Relaxed point defects in PbCs (I41/acd)

Each is one defect in a periodic cell, named by the atoms that it adds and removes. Nearby atoms may have rearranged, and its site needn't be the most stable one. Unless it was free, the lattice is the bulk crystal's, which may come from another functional.

One interstitial H atom (Cs32HPb32, charge +1), loosely relaxed in r2SCAN+rVV10:
65
Lattice="-12.2167 0 0 0 -12.2167 0 0 0 20.0247" pbc="T T T"
Cs -3.173 -10.957 0.074
Cs -3.086 -4.799 0.069
Cs -9.112 -1.319 0.083
Pb -6.901 -10.51 1.438
Pb -5.355 -7.835 1.408
Pb -11.455 -4.386 1.413
Pb -0.748 -1.679 1.391
Cs -1.443 -7.719 2.549
Cs -7.546 -4.496 2.533
Cs -4.694 -1.639 2.569
Cs -10.762 -10.59 2.666
Pb -4.79 -9.928 3.632
Pb -7.455 -8.378 3.612
Pb -1.351 -3.771 3.603
Pb -10.875 -2.293 3.617
Cs -10.463 -6.099 5.035
Cs -4.352 -6.113 5.025
Cs -1.744 -12.214 5.053
Cs -7.835 -0.016 5.067
Pb -1.311 -8.421 6.428
Pb -7.426 -3.82 6.42
Pb -4.742 -2.303 6.434
Pb -10.838 -9.945 6.486
Cs -7.53 -7.734 7.534
Cs -1.415 -4.496 7.518
Cs -10.769 -1.644 7.543
Cs -4.66 -10.604 7.557
Pb -11.45 -7.812 8.64
Pb -5.319 -4.423 8.613
Pb -6.849 -1.738 8.64
Pb -0.742 -10.504 8.66
Cs -9.139 -10.937 10.047
Cs -3.04 -7.434 10.039
Cs -9.128 -4.814 10.021
Cs -3.026 -1.326 10.021
Pb -0.743 -4.418 11.433
Pb -5.33 -10.535 11.482
Pb -6.839 -7.848 11.456
Pb -11.418 -1.759 11.463
Cs -1.408 -10.626 12.529
Cs -10.759 -7.758 12.451
Cs -4.681 -4.491 12.487
Cs -7.544 -1.633 12.536
Pb -1.327 -2.305 13.632
Pb -7.442 -9.93 13.672
Pb -4.743 -8.429 13.672
Pb -10.88 -3.879 13.672
Cs -7.824 -6.097 15.008
Cs -1.837 -6.051 15.002
Cs -4.356 -0.069 14.998
Cs -10.439 -0.044 15.062
Pb -11.012 -8.329 16.363
Pb -4.787 -3.848 16.449
Pb -1.356 -9.989 16.471
Pb -7.452 -2.301 16.46
Cs -4.681 -7.711 17.548
Cs -1.49 -1.697 17.522
Cs -7.366 -10.677 17.551
H -10.121 -9.667 17.592
Cs -10.747 -4.441 17.58
Pb -0.783 -7.84 18.653
Pb -6.88 -4.421 18.651
Pb -5.342 -1.754 18.661
Pb -11.588 -10.572 18.763
Cs -9.141 -7.447 20.016

One interstitial H atom (Cs32HPb32, charge -1), relaxed in r2SCAN+rVV10:
65
Lattice="-12.2167 0 0 0 -12.2167 0 0 0 20.0247" pbc="T T T"
Cs -3.049 -10.876 0.023
Cs -9.153 -7.329 0.034
Pb -6.774 -10.308 1.292
Pb -5.275 -7.595 1.442
Pb -11.541 -4.402 1.434
Pb -0.848 -1.715 1.441
Cs -4.914 -1.468 2.443
Cs -10.491 -10.869 2.501
Cs -1.345 -7.816 2.499
H -7.912 -1.198 2.48
Cs -7.665 -4.202 2.553
Pb -7.442 -8.284 3.533
Pb -4.761 -9.818 3.574
Pb -1.547 -3.872 3.554
Pb -11.055 -2.372 3.697
Cs -7.797 -12.194 5.012
Cs -10.495 -6.114 4.97
Cs -4.402 -6.066 5.006
Cs -1.822 -0.006 4.962
Pb -10.912 -9.93 6.391
Pb -1.37 -8.39 6.438
Pb -4.793 -2.304 6.43
Pb -7.473 -3.807 6.486
Cs -4.684 -10.591 7.488
Cs -7.55 -7.717 7.453
Cs -1.435 -4.474 7.461
Cs -10.775 -1.606 7.498
Pb -0.768 -10.512 8.617
Pb -11.455 -7.828 8.617
Pb -5.344 -4.392 8.655
Pb -6.867 -1.7 8.664
Cs -9.162 -10.905 9.998
Cs -3.048 -7.4 10.017
Cs -9.174 -4.814 10.015
Cs -3.047 -1.299 9.997
Pb -5.338 -10.501 11.423
Pb -6.87 -7.817 11.399
Pb -0.761 -4.388 11.402
Pb -11.455 -1.707 11.416
Cs -1.433 -10.591 12.514
Cs -10.787 -7.731 12.52
Cs -4.677 -4.482 12.518
Cs -7.557 -1.604 12.513
Pb -7.457 -9.914 13.611
Pb -4.776 -8.391 13.621
Pb -10.881 -3.818 13.618
Pb -1.346 -2.284 13.61
Cs -10.48 -12.212 15.03
Cs -4.355 -12.201 15.017
Cs -7.868 -6.105 15.024
Cs -1.766 -6.108 15.012
Pb -1.342 -9.921 16.416
Pb -10.874 -8.393 16.411
Pb -4.773 -3.813 16.378
Pb -7.464 -2.289 16.356
Cs -7.561 -10.593 17.524
Cs -10.79 -4.475 17.549
Cs -4.694 -7.718 17.558
Cs -1.451 -1.61 17.554
Pb -5.366 -1.687 18.549
Pb -11.459 -10.46 18.648
Pb -0.78 -7.784 18.583
Pb -6.868 -4.368 18.589
Cs -3.086 -4.748 20.014
Cs -9.183 -1.354 19.996

One interstitial H atom (Cs32HPb32, atomic moments summing to 0.4 μB), relaxed in r2SCAN+rVV10:
65
Lattice="-12.2167 0 0 0 -12.2167 0 0 0 20.0247" pbc="T T T"
Cs -3.042 -10.9 0.015
Cs -9.164 -7.319 0.026
Pb -6.779 -10.293 1.28
Pb -5.283 -7.611 1.415
Pb -11.53 -4.378 1.401
Pb -0.848 -1.727 1.427
Cs -4.933 -1.471 2.446
Cs -10.473 -10.896 2.498
Cs -1.365 -7.794 2.505
H -7.922 -1.207 2.487
Cs -7.676 -4.205 2.552
Pb -4.778 -9.819 3.591
Pb -7.426 -8.281 3.567
Pb -1.541 -3.87 3.564
Pb -11.07 -2.388 3.723
Cs -7.81 -12.206 5.034
Cs -1.846 -12.213 4.967
Cs -10.484 -6.119 4.986
Cs -4.38 -6.056 5.023
Pb -10.919 -9.932 6.364
Pb -1.368 -8.391 6.425
Pb -4.795 -2.301 6.421
Pb -7.465 -3.805 6.467
Cs -4.678 -10.595 7.498
Cs -7.55 -7.712 7.48
Cs -1.431 -4.469 7.477
Cs -10.774 -1.6 7.516
Pb -0.765 -10.502 8.619
Pb -11.452 -7.836 8.611
Pb -5.346 -4.389 8.653
Pb -6.869 -1.713 8.676
Cs -9.16 -10.907 10
Cs -3.049 -7.383 10.016
Cs -9.178 -4.827 10.023
Cs -3.047 -1.294 10.007
Pb -5.334 -10.495 11.41
Pb -6.868 -7.82 11.4
Pb -0.765 -4.383 11.404
Pb -11.46 -1.71 11.405
Cs -1.433 -10.589 12.512
Cs -10.791 -7.732 12.518
Cs -4.677 -4.483 12.512
Cs -7.558 -1.604 12.521
Pb -7.453 -9.918 13.61
Pb -4.78 -8.395 13.628
Pb -10.883 -3.812 13.616
Pb -1.341 -2.279 13.622
Cs -10.463 -12.211 15.029
Cs -4.352 -12.199 15.003
Cs -7.88 -6.111 15.016
Cs -1.77 -6.104 15.007
Pb -1.332 -9.917 16.411
Pb -10.885 -8.387 16.414
Pb -4.779 -3.824 16.369
Pb -7.453 -2.3 16.358
Cs -7.56 -10.59 17.506
Cs -4.689 -7.72 17.541
Cs -10.78 -4.475 17.52
Cs -1.447 -1.605 17.542
Pb -0.786 -7.787 18.607
Pb -6.857 -4.363 18.616
Pb -5.354 -1.691 18.551
Pb -11.463 -10.454 18.661
Cs -3.091 -4.758 19.999
Cs -9.161 -1.33 19.98
